Relaxed structures: Fm-3m RbBr(100) on Fm-3m TbN(100)

1 cell of RbBr(100) on 2 of TbN(100), with [01-1] along [001]; the film is strained by +1.4% and +1.4% in the plane and +0.0% along its normal. The learned potential PET-MAD placed the film on the substrate, for up to three pairs of terminations. DFT then relaxed up to 6 Å on each side of the interface, with the rest of the substrate held and the rest of the film rigid, and the same atoms of each slab alone.

The interface (6 Br, 18 N, 6 Rb and 18 Tb atoms), relaxed in r2SCAN+rVV10:
48
Lattice="3.4758 3.4758 0 -3.4758 3.4758 0 0 0 53.76" pbc="T T F"
N 1.733 1.734 6.898
Tb 0 3.474 6.864
N 1.733 5.21 6.898
Tb 0 6.95 6.864
Tb -1.734 1.739 9.237
N -0.005 3.474 9.221
N 3.47 3.474 9.221
Tb -1.734 5.214 9.237
Tb 0 0 11.681
N -1.738 1.738 11.681
N 1.738 1.738 11.681
Tb 0 3.476 11.681
N 0 0 14.138
Tb -1.738 1.738 14.138
Tb 1.738 1.738 14.138
N 0 3.476 14.138
Tb 0 0 16.596
N -1.738 1.738 16.596
N 1.738 1.738 16.596
Tb 0 3.476 16.596
N 0 0 19.054
Tb -1.738 1.738 19.054
Tb 1.738 1.738 19.054
N 0 3.476 19.054
Tb 0 0 21.512
N -1.738 1.738 21.512
N 1.738 1.738 21.512
Tb 0 3.476 21.512
N 0 0 24
Tb -1.738 1.738 23.974
Tb 1.738 1.738 23.974
N -0.001 3.475 23.983
N 1.737 1.74 26.32
Tb -3.475 3.476 26.296
N 1.732 5.211 26.32
Tb 0 3.475 26.453
Br -0.052 3.418 29.715
Rb -0.062 6.883 29.78
Rb -0.052 3.409 33.141
Br -0.052 6.884 33.146
Br -0.043 3.399 36.56
Rb -0.043 6.875 36.56
Rb -0.043 3.399 39.989
Br -0.043 6.875 39.989
Br -0.048 3.398 43.42
Rb -0.031 6.883 43.427
Rb -0.042 3.399 46.838
Br -0.043 6.873 46.839

The strained slab of Fm-3m RbBr(100) alone (6 Br and 6 Rb atoms), relaxed in r2SCAN+rVV10:
12
Lattice="3.4758 3.4758 0 -3.4758 3.4758 0 0 0 30.24" pbc="T T F"
Br -0.071 3.363 6.553
Rb -0.069 6.832 6.562
Rb -0.058 3.367 9.963
Br -0.055 6.843 9.974
Br -0.029 3.386 13.409
Rb -0.029 6.862 13.409
Rb -0.029 3.386 16.837
Br -0.029 6.862 16.837
Br -0.035 3.385 20.268
Rb -0.018 6.87 20.275
Rb -0.029 3.386 23.686
Br -0.03 6.86 23.687
